Relaxed crystal structures

Si2BAs (Pna21), relaxed in r2SCAN:
{"group": "Pna2_1", "cell": {"a": 6.147, "b": 7.144, "c": 5.898}, "sites": [["B", "4a", 0.0756, 0.1259, 0], ["As", "4a", 0.0842, 0.6241, 0.0015], ["Si", "4a", 0.0602, 0.0946, 0.3422], ["Si", "4a", 0.112, 0.656, 0.4068]]}

Si2BAs (P-42c), relaxed in r2SCAN:
{"group": "P-42c", "cell": {"a": 5.089, "c": 10.047}, "sites": [["B", "2e", 0, 0, 0], ["B", "2b", 0.5, 0, 0.25], ["As", "2f", 0.5, 0.5, 0], ["As", "2d", 0, 0.5, 0.25], ["Si", "8n", 0.2553, 0.1934, 0.1247]]}

Si2BAs (P-42c), relaxed in r2SCAN:
{"group": "P-42c", "cell": {"a": 5.084, "c": 20.084}, "sites": [["B", "2e", 0, 0, 0], ["B", "4m", 0.5, 0, 0.1267], ["B", "2c", 0.5, 0.5, 0.25], ["As", "2f", 0.5, 0.5, 0], ["As", "4m", 0, 0.5, 0.1229], ["As", "2a", 0, 0, 0.25], ["Si", "8n", 0.2525, 0.1855, 0.0625], ["Si", "8n", 0.3052, 0.7434, 0.1874]]}

Si2BAs (C222), relaxed in r2SCAN:
{"group": "C222", "cell": {"a": 5.099, "b": 15.065, "c": 5.071}, "sites": [["B", "2a", 0, 0, 0], ["B", "4h", 0, 0.1647, 0.5], ["As", "2c", 0.5, 0, 0.5], ["As", "4g", 0, 0.3309, 0], ["Si", "8l", 0.1942, 0.0835, 0.243], ["Si", "4k", 0.25, 0.25, 0.6844]]}

Si2BAs (P-4), relaxed in r2SCAN:
{"group": "P-4", "cell": {"a": 5.085, "c": 20.084}, "sites": [["B", "1a", 0, 0, 0], ["B", "2g", 0, 0.5, 0.875], ["B", "2e", 0, 0, 0.2483], ["B", "2g", 0, 0.5, 0.375], ["B", "1d", 0.5, 0.5, 0.5], ["As", "1c", 0.5, 0.5, 0], ["As", "2g", 0, 0.5, 0.1251], ["As", "2f", 0.5, 0.5, 0.2521], ["As", "2g", 0, 0.5, 0.625], ["As", "1b", 0, 0, 0.5], ["Si", "4h", 0.2547, 0.1928, 0.0624], ["Si", "4h", 0.2571, 0.8048, 0.1876], ["Si", "4h", 0.186, 0.248, 0.3125], ["Si", "4h", 0.2506, 0.6875, 0.4375]]}

LiAlSi2 (Imm2), relaxed in r2SCAN:
{"group": "Imm2", "cell": {"a": 4.068, "b": 12.214, "c": 5.813}, "sites": [["Si", "2a", 0, 0, 0], ["Si", "2b", 0, 0.5, 0.2528], ["Si", "4d", 0, 0.1581, 0.2475], ["Al", "4d", 0, 0.3352, -0.0011], ["Li", "4d", 0, 0.3293, 0.4968]]}
